Relaxed surfaces of YMn2AlGe (I4mm)

Miller indices refer to the conventional cell with roughly a = 4.1 Å, c = 11.0 Å. A slab's termination, or an adsorbate's site, needn't be the most stable one. Unless it was free, the lattice is the bulk crystal's, which may come from another functional.

A (001) slab (2 Al, 2 Ge, 4 Mn and 2 Y atoms), relaxed in r2SCAN with the first 5 atoms held:
10
Lattice="4.0945 0 0 0 4.0945 0 0 0 25.0352" pbc="T T F"
Mn 2.047 0 10.366
Mn 0 2.047 10.366
Al 0 0 11.892
Y 2.047 2.047 13.143
Ge 0 0 14.37
Y 0 0 8.098
Ge 2.047 2.047 8.713
Mn 2.047 0 15.843
Mn 0 2.047 15.841
Al 2.047 2.047 17.493

A (103) slab (4 Al, 4 Ge, 8 Mn and 4 Y atoms, net moment 0.8 μB), relaxed in r2SCAN with the first 10 atoms held:
20
Lattice="4.0945 0 0 -2.0472 8.2396 0 0 0 24.8533" pbc="T T F"
Mn 0 7.01 10.38
Ge 0 4.491 10.634
Y 2.047 2.147 11.084
Al 2.047 8.027 11.517
Mn 2.047 5.484 11.744
Mn 0 3.958 13.109
Ge 0 1.439 13.363
Y 0 7.334 13.814
Al 2.047 4.975 14.246
Mn 2.047 2.432 14.474
Mn 2.047 1.611 7.773
Ge 0 7.339 7.851
Y 2.047 5.308 8.49
Al 0 2.926 8.628
Mn 0 0.28 8.956
Mn 0 0.963 15.916
Ge 2.047 6.574 16.226
Y 0 4.348 16.394
Mn 0 7.842 16.98
Al 2.047 2.217 17.132

A (112) slab (5 Al, 5 Ge, 10 Mn and 5 Y atoms), relaxed in r2SCAN with the first 7 atoms held:
25
Lattice="5.7904 0 0 0 6.2091 0 0 0 26.6999" pbc="T T F"
Ge 2.895 4.609 11.366
Al 0 1.068 12.772
Mn 1.448 5.252 13.342
Mn 4.343 5.252 13.342
Y 2.895 2.174 13.355
Ge 0 3.259 13.928
Al 2.895 5.927 15.334
Al 0 3.63 7.537
Mn 1.514 1.697 8.23
Mn 4.277 1.697 8.23
Y 2.895 4.763 8.342
Ge 0 5.872 8.605
Al 2.895 2.394 10.26
Mn 1.397 0.365 10.715
Mn 4.393 0.365 10.715
Y 0 3.538 10.83
Y 0 0.842 15.883
Mn 1.382 3.937 15.984
Mn 4.409 3.937 15.984
Ge 2.895 1.936 16.439
Al 0 4.692 18.14
Mn 1.498 2.614 18.447
Mn 4.292 2.614 18.447
Y 2.895 5.829 18.41
Ge 0 0.727 19.084

A (105) slab (6 Al, 6 Ge, 12 Mn and 6 Y atoms, net moment 0.6 μB), relaxed in r2SCAN with the first 13 atoms held:
30
Lattice="4.0945 0 0 -2.0472 11.6168 0 0 0 26.7822" pbc="T T F"
Al 0 2.014 11.388
Y 2.047 4.409 11.522
Ge 0 6.793 11.635
Mn 0 9.301 11.98
Mn 2.047 7.497 12.948
Al 2.047 10.023 13.324
Y 2.047 0.801 13.458
Ge 0 3.185 13.571
Mn 0 5.693 13.916
Mn 2.047 3.89 14.884
Al 2.047 6.415 15.26
Y 0 8.81 15.394
Ge 2.047 11.194 15.507
Ge 2.047 2.243 7.712
Y 0 0.24 8.024
Mn 2.047 4.713 8.203
Mn 0 3.156 9.044
Al 0 5.785 9.31
Ge 0 10.289 9.566
Y 2.047 8.059 9.799
Mn 2.047 1.241 10.113
Mn 2.047 11.089 11.011
Mn 0 2.114 15.902
Mn 2.047 0.38 16.631
Y 0 5.24 17.188
Al 2.047 2.833 17.485
Ge 2.047 7.513 17.59
Mn 2.047 10.159 17.818
Mn 0 8.681 18.566
Al 0 11.392 19.033

A (105) slab (24 Al, 24 Ge, 48 Mn and 24 Y atoms, net moment 1.3 μB), relaxed in r2SCAN with the first 52 atoms held:
120
Lattice="11.7958 0 0 2.8425 16.1293 0 0 0 26.916" pbc="T T F"
Al 2.694 3.683 11.388
Al 3.405 7.715 11.388
Al 4.115 11.747 11.388
Al 4.826 15.78 11.388
Y 4.697 1.251 11.522
Y 5.408 5.283 11.522
Y 6.119 9.316 11.522
Y 6.829 13.348 11.522
Ge 7.401 2.853 11.635
Ge 8.111 6.886 11.635
Ge 8.822 10.918 11.635
Ge 9.532 14.95 11.635
Mn 9.871 2.418 11.98
Mn 10.581 6.45 11.98
Mn 11.292 10.483 11.98
Mn 12.003 14.515 11.98
Mn 7.739 0.715 12.948
Mn 8.449 4.747 12.948
Mn 9.16 8.78 12.948
Mn 9.871 12.812 12.948
Al 10.226 0.277 13.324
Al 10.937 4.309 13.324
Al 11.647 8.341 13.324
Al 12.358 12.374 13.324
Y 1.144 1.877 13.458
Y 1.855 5.909 13.458
Y 2.566 9.942 13.458
Y 3.276 13.974 13.458
Ge 3.847 3.48 13.571
Ge 4.558 7.512 13.571
Ge 5.269 11.544 13.571
Ge 5.979 15.576 13.571
Mn 6.318 3.044 13.916
Mn 7.028 7.077 13.916
Mn 7.739 11.109 13.916
Mn 8.449 15.141 13.916
Mn 4.186 1.341 14.884
Mn 4.896 5.373 14.884
Mn 5.607 9.406 14.884
Mn 6.318 13.438 14.884
Al 6.673 0.903 15.26
Al 7.384 4.935 15.26
Al 8.094 8.967 15.26
Al 8.805 13 15.26
Y 9.387 2.503 15.394
Y 10.098 6.536 15.394
Y 10.808 10.568 15.394
Y 11.519 14.6 15.394
Ge 11.38 0.073 15.507
Ge 12.09 4.106 15.507
Ge 12.801 8.138 15.507
Ge 13.511 12.17 15.507
Ge 3.975 9.693 7.709
Ge 4.688 13.725 7.712
Ge 2.594 1.611 7.784
Ge 3.309 5.666 7.779
Y 0.252 0.007 8.003
Y 1.655 7.971 7.998
Y 2.361 12.058 8.008
Mn 5.011 1.194 8.212
Mn 5.722 5.234 8.208
Mn 6.409 9.262 8.201
Mn 7.123 13.294 8.206
Mn 3.781 3.494 9.04
Mn 5.232 11.549 9.044
Mn 4.549 7.54 9.065
Mn 5.962 15.553 9.063
Al 6.413 3.031 9.313
Al 7.133 7.062 9.311
Al 7.828 11.09 9.311
Al 8.551 15.118 9.311
Ge 10.82 2.214 9.604
Ge 11.544 6.317 9.6
Ge 12.27 10.313 9.559
Ge 12.977 14.339 9.564
Y 8.306 0.618 9.786
Y 9.039 4.643 9.768
Y 9.732 8.68 9.79
Y 10.43 12.708 9.795
Mn 1.543 1.833 10.083
Mn 2.247 5.815 10.079
Mn 2.999 9.863 10.107
Mn 3.71 13.899 10.11
Mn 11.977 4.128 10.946
Mn 11.276 0.08 11.017
Mn 12.702 8.166 11.013
Mn 13.408 12.185 11.006
Mn 2.779 3.607 15.839
Mn 4.219 11.79 15.834
Mn 3.478 7.705 15.908
Mn 4.924 15.758 15.91
Mn 0.66 1.939 16.713
Mn 2.8 14.081 16.714
Mn 1.113 6.005 17.011
Mn 1.843 10.105 17.001
Y 5.853 3.129 17.175
Y 6.54 7.165 17.183
Y 7.295 11.185 17.18
Y 8.017 15.213 17.182
Al 3.178 1.49 17.434
Al 3.782 5.505 17.383
Al 4.525 9.669 17.379
Al 5.321 13.632 17.438
Ge 7.722 0.721 17.582
Ge 8.469 4.742 17.597
Ge 9.155 8.776 17.615
Ge 9.902 12.809 17.598
Mn 11.663 8.342 17.663
Mn 10.298 0.265 17.776
Mn 11.012 4.154 17.792
Mn 12.48 12.488 17.792
Al 1.874 3.725 18.322
Al 3.325 11.985 18.32
Mn 10.142 6.515 18.504
Mn 10.855 10.569 18.514
Mn 9.167 2.515 18.646
Mn 11.313 14.668 18.647
Y 2.628 7.859 18.83
Al 11.712 1.976 19.229
Al 13.882 14.298 19.23
